Relaxed structures from a DFT study of the Σ29 (520)[001] symmetric tilt grain boundary in fcc Au

They can include metastable forms and reference structures, such as a clean host or a free molecule. Learned potentials proposed many of the starting structures, and made any amorphous part.

One form of the boundary (Au134), relaxed in r2SCAN:
134
Lattice="8.249 0 0 2.0622 11.1055 0 0 0 26.466" pbc="T T T"
Au 8.262 10.068 0.242
Au 4.143 10.07 0.284
Au 8.283 3.547 0.777
Au 4.136 3.557 0.772
Au 2.107 8.175 0.998
Au 6.173 8.161 1.004
Au 6.207 1.648 1.448
Au 2.079 1.654 1.548
Au 8.245 6.229 1.801
Au 4.167 6.256 1.826
Au 2.133 10.833 2.227
Au 6.151 10.835 2.21
Au 6.216 4.276 2.649
Au 2.09 4.343 2.661
Au 8.241 8.883 2.845
Au 4.162 8.981 3.024
Au 4.167 2.387 3.478
Au 8.249 2.395 3.505
Au 2.116 7.077 3.637
Au 6.161 7.031 3.773
Au 6.193 0.377 3.946
Au 2.08 0.515 4.331
Au 4.263 5.057 4.496
Au 8.188 5.072 4.494
Au 6.204 9.736 4.986
Au 2.066 9.752 4.966
Au 2.103 3.22 5.343
Au 8.264 7.825 5.476
Au 4.117 8.005 5.716
Au 6.222 3.585 5.932
Au 4.617 1.218 6.026
Au 7.748 1.192 6.032
Au 2.151 5.862 6.124
Au 2.054 1.141 7.145
Au 4.87 5.74 7.21
Au 7.679 5.694 7.241
Au 8.215 10.246 7.194
Au 6.321 8.177 7.497
Au 1.893 8.243 7.551
Au 4.025 3.23 7.818
Au 8.311 3.152 7.877
Au 4.131 9.746 8.226
Au 2.031 5.227 8.748
Au 4.25 0.496 8.821
Au 8.089 0.457 8.821
Au 4.086 7.179 9.406
Au 8.247 7.233 9.439
Au 6.158 2.513 9.588
Au 2.065 2.501 9.736
Au 2.029 9.105 10.211
Au 6.203 9.077 10.156
Au 4.233 4.493 10.377
Au 8.112 4.476 10.405
Au 4.12 10.985 10.832
Au 8.225 10.965 10.818
Au 6.173 6.397 11.224
Au 2.039 6.398 11.335
Au 4.132 1.791 11.538
Au 8.215 1.778 11.532
Au 4.12 8.306 12.075
Au 8.218 8.318 12.099
Au 2.045 3.711 12.342
Au 6.169 3.71 12.331
Au 2.031 10.246 12.812
Au 6.181 10.239 12.791
Au 4.12 5.624 13.134
Au 8.216 5.619 13.158
Au 2.049 1.038 13.475
Au 6.168 1.036 13.517
Au 6.176 7.548 14.005
Au 2.028 7.558 14.01
Au 4.138 2.945 14.237
Au 8.204 2.93 14.231
Au 4.104 9.457 14.681
Au 8.232 9.451 14.781
Au 2.066 4.876 15.034
Au 6.144 4.85 15.059
Au 4.16 0.27 15.443
Au 8.178 0.272 15.46
Au 4.096 6.829 15.882
Au 8.221 6.762 15.894
Au 2.07 2.222 16.078
Au 6.149 2.124 16.257
Au 2.062 8.71 16.738
Au 6.144 8.719 16.711
Au 8.196 4.028 16.87
Au 4.151 4.075 17.006
Au 4.118 10.728 17.179
Au 8.231 10.59 17.564
Au 2.123 6.033 17.727
Au 6.048 6.048 17.729
Au 4.107 1.369 18.219
Au 8.245 1.354 18.199
Au 8.208 7.885 18.576
Au 2.048 3.281 18.709
Au 6.194 3.101 18.949
Au 4.089 7.521 19.165
Au 2.564 9.913 19.265
Au 5.694 9.888 19.259
Au 8.16 5.244 19.357
Au 2.097 0.86 20.427
Au 5.441 5.365 20.443
Au 8.257 9.964 20.378
Au 2.632 5.412 20.474
Au 3.99 2.928 20.73
Au 8.418 2.862 20.784
Au 6.286 7.875 21.051
Au 2 7.953 21.11
Au 6.18 1.359 21.459
Au 8.28 5.878 21.981
Au 2.222 10.649 22.054
Au 6.061 10.609 22.054
Au 6.225 3.927 22.639
Au 2.064 3.872 22.671
Au 4.153 8.592 22.821
Au 8.247 8.604 22.969
Au 4.108 2.028 23.389
Au 8.282 2.001 23.444
Au 2.199 6.63 23.638
Au 6.078 6.612 23.61
Au 2.086 0.141 24.051
Au 6.191 0.12 24.065
Au 4.138 4.709 24.457
Au 8.272 4.707 24.568
Au 2.096 9.328 24.765
Au 6.18 9.314 24.771
Au 2.093 2.787 25.332
Au 6.191 2.8 25.308
Au 4.142 7.395 25.564
Au 8.266 7.394 25.575
Au 4.13 0.866 26.024
Au 8.28 0.859 26.045
Au 2.095 5.487 26.391
Au 6.191 5.482 26.367

One form of the boundary (Au128), relaxed in r2SCAN:
128
Lattice="8.249 0 0 2.0622 11.1055 0 0 0 25.2271" pbc="T T T"
Au 4.154 10.165 0.357
Au 8.256 10.172 0.355
Au 4.162 3.722 0.565
Au 8.237 3.692 0.571
Au 2.087 8.259 1.085
Au 6.196 8.27 1.147
Au 2.036 1.777 1.369
Au 6.236 1.804 1.355
Au 4.182 6.374 1.832
Au 8.216 6.368 1.814
Au 2.093 10.912 2.217
Au 6.204 10.953 2.218
Au 2.052 4.438 2.415
Au 6.215 4.526 2.596
Au 4.13 9.027 3.12
Au 8.285 9.015 3.054
Au 4.187 2.612 3.197
Au 8.2 2.571 3.351
Au 2.055 7.041 3.604
Au 2.04 0.61 4.009
Au 6.275 0.6 3.985
Au 6.194 7.152 3.972
Au 4.099 5.32 4.552
Au 8.263 5.282 4.569
Au 2.081 3.368 5.007
Au 6.266 9.835 4.968
Au 6.142 3.633 5.311
Au 2.092 10.204 5.42
Au 4.224 1.396 5.717
Au 3.643 7.875 5.676
Au 8.674 7.904 5.652
Au 6.875 1.309 6.592
Au 1.599 1.202 6.68
Au 2.003 5.81 6.715
Au 6.159 7.767 6.827
Au 8.432 3.698 7.079
Au 3.868 3.768 7.149
Au 8.182 9.855 7.533
Au 4.138 9.74 7.629
Au 6.18 5.157 7.837
Au 4.089 0.639 8.374
Au 3.971 6.921 8.447
Au 8.334 6.965 8.449
Au 8.255 0.386 8.718
Au 6.164 2.517 9.031
Au 2.047 2.563 9.076
Au 2.017 8.801 9.352
Au 6.204 8.931 9.421
Au 4.112 4.406 9.834
Au 8.233 4.381 9.791
Au 4.202 10.857 10.339
Au 8.149 10.895 10.302
Au 2.031 6.215 10.448
Au 6.179 6.287 10.486
Au 4.109 1.747 11.041
Au 8.228 1.761 11.098
Au 4.1 8.13 11.243
Au 8.246 8.155 11.28
Au 2.06 3.622 11.755
Au 6.155 3.623 11.769
Au 2.045 10.112 12.072
Au 6.182 10.075 12.167
Au 8.241 5.497 12.442
Au 4.103 5.506 12.491
Au 2.055 0.934 12.969
Au 6.157 0.941 12.971
Au 2.074 7.413 13.184
Au 6.15 7.384 13.179
Au 8.224 2.846 13.698
Au 4.115 2.836 13.761
Au 4.075 9.302 13.968
Au 8.275 9.329 13.983
Au 2.095 4.738 14.428
Au 6.129 4.732 14.446
Au 4.107 0.153 14.832
Au 8.218 0.194 14.831
Au 8.26 6.667 15.029
Au 4.096 6.579 15.21
Au 2.026 2.09 15.667
Au 6.181 2.079 15.733
Au 6.124 8.494 15.811
Au 2.111 8.534 15.965
Au 8.257 4.065 16.217
Au 4.117 3.954 16.586
Au 4.036 10.505 16.599
Au 8.271 10.495 16.622
Au 2.048 5.823 17.182
Au 6.212 5.786 17.166
Au 4.046 1.27 17.582
Au 8.23 7.738 17.621
Au 4.169 7.473 17.925
Au 8.22 0.901 18.034
Au 1.637 3.202 18.266
Au 6.668 3.231 18.289
Au 6.087 9.71 18.33
Au 3.437 9.796 19.205
Au 8.308 5.295 19.328
Au 8.712 9.904 19.294
Au 4.152 3.338 19.44
Au 1.879 7.408 19.693
Au 6.443 7.337 19.763
Au 2.129 1.25 20.147
Au 6.174 1.366 20.242
Au 4.131 5.949 20.45
Au 6.222 10.467 20.988
Au 1.977 4.141 21.063
Au 6.341 4.184 21.06
Au 2.057 10.719 21.331
Au 4.147 8.588 21.644
Au 8.264 8.542 21.69
Au 4.108 2.174 22.034
Au 8.294 2.304 21.966
Au 2.078 6.725 22.404
Au 6.199 6.7 22.447
Au 2.162 0.211 22.916
Au 6.11 0.248 22.953
Au 4.132 4.819 23.1
Au 8.28 4.891 23.061
Au 2.083 9.344 23.712
Au 6.202 9.358 23.655
Au 2.065 2.951 23.893
Au 6.211 2.975 23.856
Au 4.156 7.482 24.382
Au 8.251 7.483 24.368
Au 8.266 0.994 24.686
Au 4.129 1.03 24.781
Au 2.07 5.608 25.056
Au 6.208 5.6 25.105

One form of the boundary (Au132), relaxed in r2SCAN:
132
Lattice="8.249 0 0 -2.0622 11.1055 0 0 0 26.0503" pbc="T T T"
Au 6.173 2.338 0.344
Au 2.041 2.352 0.327
Au -0.025 6.946 0.709
Au 4.111 6.922 0.697
Au -0.046 0.427 1.087
Au 4.142 0.391 1.134
Au 2.055 5.047 1.425
Au 6.164 5.04 1.478
Au 4.088 9.594 1.849
Au 0.001 9.598 1.859
Au -0.071 3.139 2.246
Au 4.162 3.121 2.23
Au 2.028 7.635 2.645
Au 6.169 7.676 2.633
Au 2.065 1.176 2.903
Au 6.155 1.261 3.07
Au 4.116 5.736 3.44
Au -0.03 5.763 3.485
Au 6.107 10.433 3.695
Au 2.126 10.377 3.865
Au 2.063 3.827 3.984
Au 6.171 3.876 4.393
Au 0.022 8.416 4.474
Au 4.034 8.368 4.451
Au 4.08 2.02 5.006
Au 0.045 2.061 4.971
Au 6.133 6.547 5.397
Au 2.031 0.087 5.476
Au 6.236 0.42 5.796
Au 2.026 6.933 5.912
Au 0.455 4.613 6.072
Au 3.686 4.633 6.069
Au 6.07 9.209 6.184
Au 3.411 9.18 7.022
Au 2.091 2.558 7.149
Au 0.452 9.039 7.147
Au 6.2 4.486 7.263
Au 3.926 0.458 7.537
Au 0.248 0.487 7.617
Au 4.194 6.589 7.956
Au -0.005 6.454 8.062
Au 6.191 1.902 8.32
Au 6.228 8.459 8.826
Au 0.154 3.665 8.898
Au 4.017 3.7 8.891
Au 2.073 8.223 9.161
Au 0.018 10.419 9.529
Au 4.15 10.362 9.476
Au 2.104 5.541 9.82
Au 6.176 5.642 9.859
Au 4.142 1.14 10.257
Au 0.012 1.163 10.299
Au 4.234 7.601 10.734
Au -0.068 7.571 10.765
Au 2.092 2.977 10.937
Au 6.194 3.036 10.981
Au 2.084 9.616 11.531
Au 6.205 9.59 11.456
Au 0.024 4.87 11.742
Au 4.134 4.891 11.752
Au 2.078 0.386 12.198
Au 6.208 0.374 12.225
Au 2.075 6.838 12.532
Au 6.208 6.796 12.61
Au 4.139 2.279 12.945
Au 0.024 2.277 12.964
Au 0.014 8.768 13.369
Au 4.146 8.754 13.352
Au 2.075 4.183 13.722
Au 6.212 4.16 13.734
Au 6.233 10.679 14.112
Au 2.045 10.714 14.159
Au 0.023 6.066 14.503
Au 4.132 6.059 14.45
Au 2.099 1.512 14.874
Au 6.186 1.508 14.884
Au 2.025 7.985 15.255
Au 6.258 7.966 15.272
Au 0.018 3.429 15.658
Au 4.159 3.471 15.67
Au 4.121 9.93 15.928
Au 0.032 9.844 16.096
Au 6.217 5.343 16.51
Au 2.071 5.37 16.466
Au 0.08 0.672 16.72
Au 4.061 0.728 16.89
Au 4.124 7.279 17.009
Au 0.015 7.23 17.419
Au 2.153 2.737 17.476
Au 6.164 2.69 17.5
Au 6.141 9.044 17.996
Au 2.106 9.085 18.031
Au 0.053 4.558 18.422
Au 4.155 11.018 18.501
Au -0.05 10.685 18.821
Au 4.161 4.173 18.937
Au 2.5 6.472 19.094
Au 5.732 6.492 19.097
Au 0.117 1.897 19.209
Au 2.775 1.925 20.047
Au 5.734 2.066 20.172
Au 4.095 8.548 20.174
Au -0.013 6.619 20.288
Au 2.261 10.648 20.562
Au 5.939 10.619 20.643
Au 1.993 4.516 20.981
Au 6.192 4.652 21.087
Au -0.004 9.204 21.346
Au -0.041 2.646 21.851
Au 2.17 7.405 21.916
Au 6.033 7.441 21.923
Au 4.114 2.883 22.186
Au 2.037 0.744 22.501
Au 6.168 0.687 22.555
Au 4.083 5.565 22.846
Au 0.011 5.463 22.884
Au 6.175 9.942 23.325
Au 2.045 9.966 23.282
Au 1.953 3.504 23.759
Au 6.255 3.535 23.79
Au -0.008 8.069 24.007
Au 4.095 8.128 23.963
Au -0.018 1.515 24.481
Au 4.103 1.49 24.556
Au 2.053 6.215 24.777
Au 6.163 6.236 24.767
Au -0.021 10.732 25.25
Au 4.109 10.719 25.223
Au -0.021 4.309 25.635
Au 4.111 4.267 25.557
Au 2.048 8.826 25.97
Au 6.163 8.828 25.989

One form of the boundary (Au66), relaxed in r2SCAN:
66
Lattice="4.1245 0 0 -2.0622 11.1055 0 0 0 26.1383" pbc="T T T"
Au 2.062 10.852 0.005
Au 2.062 4.334 0.395
Au 0 8.991 0.683
Au 0 2.398 1.223
Au 2.062 7.1 1.352
Au 2.062 0.509 1.985
Au 0 5.025 2.241
Au 2.062 9.743 2.702
Au 2.062 3.177 3.264
Au 0 7.833 3.349
Au 0 1.278 3.849
Au 2.062 5.941 3.87
Au 0 10.491 4.775
Au 0 3.772 5.192
Au 2.062 8.445 5.228
Au 0 0.452 6.439
Au 2.062 5.339 6.45
Au 2.062 2.466 6.9
Au 0 7.274 6.874
Au 2.062 9.073 7.855
Au 0 4.379 8.075
Au 0 10.99 8.33
Au 0 1.741 9.043
Au 2.062 6.433 8.971
Au 0 8.33 9.705
Au 2.062 3.639 9.88
Au 2.062 10.25 10.41
Au 0 5.581 10.752
Au 2.062 1.007 11.054
Au 2.062 7.554 11.613
Au 0 2.879 11.778
Au 0 9.474 12.364
Au 2.062 4.83 12.614
Au 0 0.254 13.074
Au 0 6.772 13.464
Au 2.062 2.115 13.752
Au 2.062 8.708 14.292
Au 0 4.006 14.422
Au 0 10.597 15.054
Au 2.062 6.08 15.31
Au 0 1.363 15.771
Au 0 7.928 16.333
Au 2.062 3.272 16.418
Au 0 5.165 16.939
Au 2.062 9.827 16.919
Au 2.062 0.615 17.844
Au 0 2.661 18.297
Au 2.062 7.333 18.261
Au 0 5.766 19.519
Au 2.062 10.654 19.508
Au 2.062 3.832 19.943
Au 0 8.639 19.969
Au 0 2.032 20.924
Au 2.062 6.726 21.144
Au 2.062 0.116 21.399
Au 0 4.672 22.041
Au 2.062 9.365 22.112
Au 2.062 2.776 22.775
Au 0 7.466 22.95
Au 0 0.855 23.479
Au 2.062 5.525 23.821
Au 0 10.099 24.123
Au 0 3.552 24.682
Au 2.062 8.226 24.847
Au 2.062 1.632 25.433
Au 0 6.275 25.683

One form of the boundary (Au66), relaxed in r2SCAN:
66
Lattice="4.1245 0 0 -2.0622 11.1055 0 0 0 26.167" pbc="T T T"
Au 1.031 7.619 0.062
Au 1.031 1.154 0.425
Au -1.031 5.756 0.73
Au 1.031 10.307 1.263
Au 1.031 3.874 1.468
Au -1.031 8.384 2.059
Au 3.093 1.938 2.251
Au 1.031 6.515 2.742
Au -1.031 11.053 3.124
Au 3.093 4.655 3.404
Au 1.031 9.122 4.019
Au 1.031 2.711 4.119
Au -1.031 7.245 4.754
Au 3.093 0.829 4.894
Au 1.031 5.422 5.468
Au -1.031 9.824 5.803
Au 3.093 3.484 5.946
Au 1.031 1.662 6.963
Au -1.031 5.984 7.302
Au 1.031 10.777 7.371
Au 1.031 7.827 7.969
Au 3.093 2.919 8.574
Au -1.031 9.621 8.881
Au 1.031 4.961 9.035
Au 3.093 0.439 9.947
Au -1.031 6.894 9.945
Au 1.031 2.35 10.458
Au 1.031 8.8 10.761
Au 3.093 4.239 11.115
Au -1.031 10.72 11.683
Au 1.031 6.1 11.831
Au 3.093 1.61 12.486
Au -1.031 8.004 12.645
Au 1.031 3.487 13.145
Au 1.031 9.952 13.508
Au 3.093 5.349 13.814
Au 1.031 0.798 14.347
Au 1.031 7.232 14.552
Au 3.093 2.722 15.142
Au -1.031 9.168 15.334
Au 1.031 4.59 15.826
Au 3.093 0.053 16.208
Au -1.031 6.451 16.487
Au 1.031 1.983 17.102
Au 1.031 8.395 17.203
Au 3.093 3.86 17.837
Au -1.031 10.276 17.978
Au 1.031 5.684 18.552
Au 3.093 1.281 18.887
Au -1.031 7.622 19.029
Au 1.031 9.443 20.047
Au 3.093 5.122 20.385
Au 1.031 0.329 20.455
Au 1.031 3.279 21.052
Au -1.031 8.186 21.658
Au 3.093 1.485 21.964
Au 1.031 6.144 22.118
Au 3.093 4.211 23.028
Au -1.031 10.667 23.031
Au 1.031 8.756 23.541
Au 1.031 2.306 23.844
Au -1.031 6.866 24.198
Au 3.093 0.385 24.767
Au 1.031 5.005 24.914
Au -1.031 9.495 25.57
Au 3.093 3.102 25.729

One form of the boundary (Au66), relaxed in r2SCAN:
66
Lattice="4.1245 0 0 -2.0622 11.1055 0 0 0 26.1363" pbc="T T T"
Au 0 2.877 0.53
Au 2.062 7.551 0.695
Au 2.062 1.005 1.254
Au 0 5.578 1.556
Au 2.062 10.248 1.898
Au 2.062 3.638 2.428
Au 0 8.327 2.602
Au 0 1.739 3.264
Au 2.062 6.431 3.336
Au 0 10.989 3.978
Au 0 4.377 4.234
Au 2.062 9.072 4.452
Au 2.062 2.466 5.409
Au 0 7.274 5.435
Au 0 0.452 5.868
Au 2.062 5.34 5.858
Au 0 3.775 7.117
Au 2.062 8.448 7.079
Au 0 10.494 7.534
Au 2.062 5.944 8.437
Au 0 1.281 8.457
Au 2.062 3.18 9.045
Au 0 7.836 8.958
Au 2.062 9.745 9.606
Au 0 5.029 10.066
Au 2.062 0.512 10.323
Au 2.062 7.103 10.954
Au 0 2.401 11.085
Au 0 8.994 11.624
Au 2.062 4.337 11.912
Au 2.062 10.855 12.302
Au 0 6.278 12.762
Au 2.062 1.635 13.013
Au 2.062 8.229 13.598
Au 0 3.554 13.763
Au 0 10.101 14.322
Au 2.062 5.528 14.624
Au 0 0.857 14.966
Au 0 7.468 15.496
Au 2.062 2.778 15.671
Au 2.062 9.366 16.332
Au 0 4.674 16.404
Au 2.062 0.117 17.046
Au 2.062 6.729 17.302
Au 0 2.033 17.52
Au 2.062 3.831 18.503
Au 0 8.639 18.477
Au 0 5.765 18.926
Au 2.062 10.653 18.936
Au 0 2.657 20.147
Au 2.062 7.33 20.185
Au 2.062 0.611 20.602
Au 0 5.162 21.505
Au 2.062 9.824 21.526
Au 2.062 3.269 22.026
Au 0 7.926 22.113
Au 0 1.36 22.674
Au 2.062 6.076 23.134
Au 0 10.594 23.391
Au 0 4.003 24.023
Au 2.062 8.704 24.153
Au 2.062 2.112 24.692
Au 0 6.769 24.98
Au 0 0.251 25.37
Au 2.062 4.828 25.83
Au 0 9.471 26.081

One form of the boundary (Au134), relaxed in r2SCAN:
134
Lattice="8.249 0 0 -2.0622 11.1055 0 0 0 26.434" pbc="T T T"
Au 2.063 10.029 0.279
Au 6.185 10.023 0.257
Au 2.072 3.481 0.786
Au 6.18 3.487 0.782
Au 0.016 8.109 0.966
Au 4.107 8.106 0.979
Au 0.001 1.603 1.445
Au 4.124 1.608 1.59
Au 2.084 6.173 1.765
Au 6.166 6.176 1.758
Au 0.045 10.813 2.209
Au 4.08 10.815 2.217
Au 0.009 4.179 2.658
Au 4.126 4.227 2.67
Au 2.077 8.891 2.912
Au 6.17 8.855 2.854
Au 0.01 6.983 3.571
Au 2.137 2.306 3.678
Au 6.127 2.328 3.654
Au 4.114 6.962 3.722
Au -0.003 0.378 3.957
Au 4.142 0.437 4.359
Au 2.103 5.052 4.446
Au 6.166 5.073 4.434
Au 0.028 9.64 4.846
Au 4.104 9.621 4.885
Au 0.002 3.179 5.483
Au 6.183 7.854 5.516
Au 2.065 7.853 5.584
Au 4.146 3.617 5.701
Au 0.021 5.861 6.103
Au 1.465 0.842 6.212
Au 6.737 0.862 6.192
Au 4.103 1.238 7.043
Au 2.758 5.665 7.216
Au 5.551 5.674 7.207
Au 4.16 8.137 7.439
Au -0.053 8.286 7.441
Au 1.934 3.149 7.714
Au 6.308 3.148 7.719
Au 6.135 10.08 7.859
Au 2.092 9.846 8.187
Au -0.005 5.229 8.706
Au 2.034 0.585 8.941
Au 6.193 0.608 8.949
Au 6.217 7.288 9.337
Au 2.031 7.241 9.355
Au 4.118 2.6 9.576
Au -0.001 2.545 9.68
Au 4.153 9.108 10.119
Au -0.015 9.137 10.159
Au 2.188 4.536 10.305
Au 6.056 4.543 10.306
Au 6.18 11.011 10.832
Au 2.064 11.021 10.874
Au 4.128 6.446 11.167
Au -0.006 6.448 11.276
Au 2.068 1.859 11.547
Au 6.178 1.865 11.551
Au 6.174 8.348 12.043
Au 2.077 8.349 12.071
Au -0.003 3.787 12.297
Au 4.125 3.779 12.275
Au 0.016 10.272 12.791
Au 4.11 10.274 12.778
Au 2.074 5.687 13.095
Au 6.173 5.695 13.118
Au 0.002 1.082 13.474
Au 4.124 1.077 13.496
Au 0.006 7.618 13.999
Au 4.115 7.625 14.003
Au 2.08 3 14.196
Au 6.171 2.996 14.183
Au 6.185 9.503 14.662
Au 2.063 9.497 14.807
Au 0.021 4.93 14.975
Au 4.103 4.932 14.982
Au 2.107 0.291 15.434
Au 6.142 0.292 15.426
Au 2.06 6.879 15.887
Au 6.178 6.927 15.875
Au 4.11 2.215 16.129
Au 0.017 2.25 16.071
Au 6.177 4.123 16.788
Au 2.073 4.144 16.939
Au 0.059 8.777 16.871
Au 4.05 8.799 16.895
Au 6.19 10.727 17.174
Au 2.045 10.669 17.576
Au 0.02 6.033 17.651
Au 4.084 6.054 17.663
Au 2.082 1.485 18.102
Au 6.159 1.466 18.063
Au 0.003 3.251 18.733
Au 6.185 7.927 18.7
Au 4.121 3.252 18.801
Au 2.04 7.488 18.918
Au 6.166 5.244 19.32
Au -0.551 10.243 19.409
Au 4.722 10.263 19.429
Au 2.084 9.868 20.26
Au 0.635 5.431 20.424
Au 3.428 5.441 20.433
Au 6.24 2.819 20.658
Au 2.027 2.969 20.656
Au -0.122 7.958 20.936
Au 4.253 7.957 20.931
Au 0.051 1.026 21.076
Au 4.095 1.259 21.404
Au 6.192 5.877 21.923
Au -0.006 10.498 22.166
Au 4.152 10.521 22.158
Au -0.03 3.818 22.554
Au 4.156 3.864 22.572
Au 2.069 8.505 22.793
Au 6.188 8.56 22.897
Au 2.034 1.998 23.336
Au 6.202 1.969 23.376
Au 0.131 6.562 23.523
Au 3.999 6.57 23.522
Au 0.007 0.094 24.049
Au 4.122 0.085 24.091
Au 2.059 4.659 24.384
Au 6.193 4.658 24.493
Au 0.008 9.241 24.768
Au 4.118 9.247 24.764
Au 0.013 2.758 25.26
Au 4.11 2.756 25.288
Au 2.062 7.327 25.491
Au 6.19 7.319 25.514
Au 2.076 0.832 25.995
Au 6.171 0.833 26.008
Au 0.014 5.41 26.335
Au 4.113 5.418 26.312

One form of the boundary (Au132), relaxed in r2SCAN:
132
Lattice="8.249 0 0 2.0622 11.1055 0 0 0 26.046" pbc="T T T"
Au 4.126 10.695 0.296
Au 8.198 10.692 0.297
Au 4.1 4.157 0.701
Au 8.208 4.18 0.698
Au 2.045 8.753 1.07
Au 6.16 8.766 1.064
Au 2.023 2.282 1.469
Au 6.164 2.269 1.478
Au 4.118 6.798 1.817
Au 8.208 6.834 1.894
Au 4.089 0.376 2.227
Au 8.228 0.375 2.214
Au 2.024 4.868 2.69
Au 6.167 4.889 2.669
Au 8.221 9.605 2.907
Au 4.099 9.59 2.969
Au 4.106 3.037 3.446
Au 8.203 2.972 3.49
Au 2.124 7.56 3.655
Au 6.074 7.606 3.701
Au 2.033 1.162 4.131
Au 6.161 1.137 4.165
Au 8.185 5.534 4.609
Au 4.138 5.639 4.57
Au 2.034 10.42 4.894
Au 6.15 10.357 4.962
Au 8.239 8.212 5.273
Au 1.903 3.666 5.522
Au 6.281 3.698 5.543
Au 4.068 8.453 5.594
Au 4.113 1.904 6.104
Au 2.059 6.446 6.356
Au 6.105 6.599 6.491
Au 1.815 0.483 6.811
Au 6.382 0.46 6.885
Au 4.1 4.488 7.172
Au 8.212 2.553 7.272
Au 9.868 9.036 7.276
Au 6.915 9.186 7.411
Au 4.255 9.2 8.233
Au 1.588 4.604 8.341
Au 6.622 4.637 8.368
Au 8.292 6.936 8.527
Au 4.076 0.428 8.629
Au 0.033 0.084 8.945
Au 4.227 6.546 9.037
Au 6.235 2.021 9.423
Au 2.016 2.062 9.457
Au 2.059 8.419 9.948
Au 4.143 3.874 10.036
Au 6.291 8.382 9.985
Au 8.253 3.831 10.449
Au 8.199 10.384 10.572
Au 4.214 10.429 10.719
Au 2.103 5.763 10.911
Au 6.214 5.743 11.012
Au 4.162 1.258 11.359
Au 8.25 1.174 11.519
Au 8.305 7.635 11.777
Au 4.149 7.68 11.799
Au 2.136 3.137 12.188
Au 6.151 3.121 12.188
Au 2.073 9.596 12.571
Au 6.239 9.607 12.578
Au 4.129 5.038 12.935
Au 8.3 5.051 13.012
Au 2.113 0.414 13.32
Au 6.186 0.41 13.319
Au 2.103 6.926 13.721
Au 6.212 6.948 13.724
Au 4.151 2.339 14.087
Au 8.266 2.353 14.093
Au 4.147 8.837 14.501
Au 8.289 8.823 14.491
Au 6.193 4.308 14.84
Au 2.103 4.271 14.917
Au 2.083 10.73 15.237
Au 6.222 10.729 15.25
Au 4.144 6.216 15.692
Au 8.288 6.238 15.713
Au 2.09 1.5 15.93
Au 6.213 1.516 15.992
Au 2.108 8.133 16.513
Au 6.205 8.069 16.469
Au 4.237 3.5 16.724
Au 8.187 3.546 16.678
Au 8.279 9.943 17.154
Au 4.15 9.969 17.188
Au 6.173 5.466 17.593
Au 2.126 5.571 17.632
Au 8.277 0.686 17.917
Au 4.161 0.748 17.985
Au 2.072 2.894 18.296
Au 8.408 7.439 18.545
Au 6.244 2.653 18.617
Au 4.03 7.407 18.566
Au 6.198 9.201 19.127
Au 8.253 4.659 19.379
Au 4.206 4.506 19.514
Au 8.496 10.623 19.834
Au 3.93 10.645 19.908
Au 6.211 6.618 20.195
Au 0.443 2.069 20.299
Au 2.099 8.552 20.295
Au 3.396 1.919 20.434
Au 6.057 1.905 21.256
Au 3.689 6.469 21.391
Au 8.724 6.502 21.364
Au 2.019 4.17 21.55
Au 6.236 10.677 21.652
Au 10.278 11.021 21.968
Au 6.085 4.56 22.06
Au 4.076 9.085 22.446
Au 8.295 9.043 22.48
Au 4.02 2.724 23.008
Au 8.252 2.686 22.971
Au 6.168 7.232 23.059
Au 2.058 7.275 23.472
Au 2.112 0.721 23.595
Au 6.097 0.677 23.742
Au 8.208 5.342 23.934
Au 4.098 5.363 24.035
Au 6.149 9.848 24.382
Au 2.061 9.931 24.542
Au 6.162 3.426 24.822
Au 2.006 3.47 24.8
Au 4.161 7.985 25.211
Au 8.175 7.969 25.211
Au 4.072 1.499 25.601
Au 8.239 1.509 25.594
Au 2.011 6.054 26.035
Au 6.182 6.067 25.958
